Relaxed crystal structures

Ni3Rh5Pt (Cmmm), relaxed in r2SCAN:
{"group": "Cmmm", "cell": {"a": 3.785, "b": 11.354, "c": 10.863}, "sites": [["Rh", "2a", 0, 0, 0], ["Pt", "4i", 0, 0.3351, 0], ["Ni", "4l", 0, 0.5, 0.1645], ["Ni", "8n", 0, 0.1658, 0.1647], ["Rh", "4k", 0, 0, 0.3253], ["Rh", "8n", 0, 0.3336, 0.3252], ["Rh", "2c", 0.5, 0, 0.5], ["Rh", "4j", 0, 0.1668, 0.5]]}
